Relaxed structures from a DFT study of HfCp2Me2 adsorbed on Mo(110), with half a layer of O in threefold hollows (2×1)

They can include metastable forms and reference structures, such as a clean host or a free molecule. Learned potentials proposed many of the starting structures, and made any amorphous part.

A slab (C12H16HfMo64O8), relaxed in rev-vdW-DF2 with the first 32 atoms held:
101
Lattice="10.9054 0 0 -3.6351 10.2817 0 0 0 29.0377" pbc="T T F"
Mo 0.909 1.286 5.007
Mo 3.635 1.286 5.007
Mo 6.361 1.286 5.007
Mo 9.088 1.286 5.007
Mo 0 3.856 5.007
Mo 2.727 3.856 5.007
Mo 5.453 3.856 5.007
Mo 8.179 3.856 5.007
Mo -0.909 6.426 5.007
Mo 1.817 6.426 5.007
Mo 4.544 6.426 5.007
Mo 7.27 6.426 5.007
Mo -1.817 8.997 5.007
Mo 0.909 8.997 5.007
Mo 3.635 8.997 5.007
Mo 6.361 8.997 5.007
Mo 0 0 7.232
Mo 2.727 0 7.232
Mo 5.453 0 7.232
Mo 8.179 0 7.232
Mo -0.909 2.57 7.232
Mo 1.817 2.57 7.232
Mo 4.544 2.57 7.232
Mo 7.27 2.57 7.232
Mo -1.817 5.141 7.232
Mo 0.909 5.141 7.232
Mo 3.635 5.141 7.232
Mo 6.361 5.141 7.232
Mo -2.727 7.711 7.232
Mo 0 7.711 7.232
Mo 2.727 7.711 7.232
Mo 5.453 7.711 7.232
Mo 3.616 1.307 9.441
Mo 9.072 1.3 9.445
Mo 2.716 3.874 9.442
Mo 8.161 3.873 9.439
Mo 1.802 6.439 9.414
Mo 7.248 6.454 9.448
Mo 0.891 9.016 9.43
Mo 0.903 1.293 9.498
Mo 6.35 1.3 9.499
Mo -0.002 3.858 9.489
Mo 5.445 3.864 9.506
Mo -0.918 6.439 9.488
Mo 4.537 6.425 9.482
Mo -1.828 9.01 9.51
Mo 3.638 9.001 9.49
Mo 6.345 9.01 9.468
Mo 5.324 0.101 11.639
Mo 9.869 2.631 11.646
Mo 3.526 5.272 11.629
Mo 8.975 5.252 11.636
Mo 2.635 7.806 11.611
Mo 10.753 0.057 11.7
Mo 1.816 2.524 11.688
Mo 7.272 2.567 11.715
Mo 4.409 2.655 11.676
Mo 0.917 5.097 11.662
Mo 6.377 5.14 11.679
Mo 0.029 7.682 11.676
Mo 8.084 7.762 11.705
Mo -0.899 10.252 11.691
Mo 4.509 10.271 11.695
Mo 5.444 7.685 11.778
O 1.353 0.926 12.85
O 6.759 0.94 12.846
O 0.4 3.468 12.824
O -0.469 6.04 12.825
O -1.299 8.624 12.847
O 5.842 3.547 12.903
O 3.995 8.647 12.866
O 5.054 5.922 13.043
C 6.925 8.521 13.544
H 2.21 5.817 13.801
H 6.987 9.597 13.845
H 5.971 8.167 13.979
H 7.728 8.023 14.116
H 3.694 2.242 14.193
H 8.063 5.693 14.256
H 7.896 3.016 14.541
H 5.327 1.759 14.718
C 2.716 5.639 14.753
Hf 5.068 4.63 14.895
C 4.478 2.412 14.968
C 7.565 5.162 15.066
H 3.782 7.586 15.055
C 7.5 3.761 15.228
H 2.039 3.592 15.308
C 3.523 6.598 15.431
C 2.599 4.49 15.558
H 4.031 2.056 15.912
C 6.885 5.769 16.156
H 6.788 6.838 16.332
C 6.787 3.487 16.42
C 3.336 4.729 16.75
C 3.86 6.047 16.683
H 6.562 2.501 16.816
C 6.43 4.723 17.008
H 4.45 6.541 17.449
H 3.45 4.032 17.575
H 5.912 4.844 17.953

A slab (C12H16HfMo64O8), relaxed in vdW-DF2 with the first 32 atoms held:
101
Lattice="11.1831 0 0 -3.7277 10.5435 0 0 0 29.7772" pbc="T T F"
Mo 0.932 1.318 5.134
Mo 3.727 1.318 5.134
Mo 6.523 1.318 5.134
Mo 9.319 1.318 5.134
Mo 0 3.954 5.134
Mo 2.796 3.954 5.134
Mo 5.592 3.954 5.134
Mo 8.387 3.954 5.134
Mo -0.932 6.59 5.134
Mo 1.864 6.59 5.134
Mo 4.66 6.59 5.134
Mo 7.456 6.59 5.134
Mo -1.864 9.226 5.134
Mo 0.932 9.226 5.134
Mo 3.727 9.226 5.134
Mo 6.523 9.226 5.134
Mo 0 0 7.417
Mo 2.796 0 7.417
Mo 5.592 0 7.417
Mo 8.387 0 7.417
Mo -0.932 2.636 7.417
Mo 1.864 2.636 7.417
Mo 4.66 2.636 7.417
Mo 7.456 2.636 7.417
Mo -1.864 5.272 7.417
Mo 0.932 5.272 7.417
Mo 3.727 5.272 7.417
Mo 6.523 5.272 7.417
Mo -2.796 7.907 7.417
Mo 0 7.907 7.417
Mo 2.796 7.907 7.417
Mo 5.592 7.907 7.417
Mo 0.927 1.325 9.734
Mo 3.706 1.339 9.673
Mo 6.52 1.328 9.73
Mo 9.298 1.334 9.663
Mo -0.002 3.958 9.738
Mo 2.778 3.97 9.679
Mo 5.589 3.969 9.74
Mo 8.369 3.981 9.695
Mo -0.941 6.611 9.734
Mo 1.848 6.602 9.657
Mo 4.655 6.582 9.743
Mo 7.423 6.617 9.712
Mo 0.919 9.245 9.673
Mo 3.735 9.225 9.728
Mo 6.518 9.225 9.717
Mo -1.86 9.234 9.751
Mo 5.459 0.101 11.932
Mo 11.033 0.132 11.924
Mo 4.527 2.701 11.918
Mo 3.589 5.411 11.937
Mo 9.165 5.418 11.939
Mo 2.696 7.985 11.906
Mo 1.897 2.591 12.002
Mo 7.498 2.605 11.99
Mo 10.139 2.685 11.952
Mo 0.976 5.226 11.989
Mo 6.506 5.237 12.05
Mo 0.035 7.874 11.974
Mo -0.896 10.492 11.993
Mo 4.67 10.514 11.98
Mo 5.632 7.858 12.107
Mo 8.257 7.91 12.072
O 1.381 0.927 13.129
O 6.95 0.94 13.127
O 6.005 3.52 13.115
O 0.397 3.559 13.131
O -0.472 6.183 13.128
O 4.128 8.866 13.137
O -1.348 8.844 13.155
O 5.035 6.024 13.527
C 7.172 8.483 14.079
H 7.406 9.515 14.357
H 2.113 7.225 14.492
H 6.179 8.259 14.475
H 7.882 7.835 14.602
H 2.725 3.628 14.844
H 7.9 5.479 14.856
H 4.277 2.782 15.032
H 6.861 3.053 15.364
C 2.602 7.068 15.44
C 3.627 3.553 15.458
H 4.073 8.744 15.537
Hf 4.74 5.559 15.608
C 7.308 5.208 15.717
C 6.783 3.922 15.995
C 3.635 7.875 16.001
H 1.527 5.284 16.227
H 3.303 3.194 16.442
C 2.274 6.049 16.368
C 6.939 6.082 16.785
H 7.218 7.12 16.883
C 6.1 3.987 17.241
C 3.933 7.356 17.288
C 3.108 6.214 17.509
H 5.583 3.17 17.719
C 6.213 5.308 17.739
H 4.657 7.762 17.976
H 3.101 5.593 18.392
H 5.816 5.667 18.675
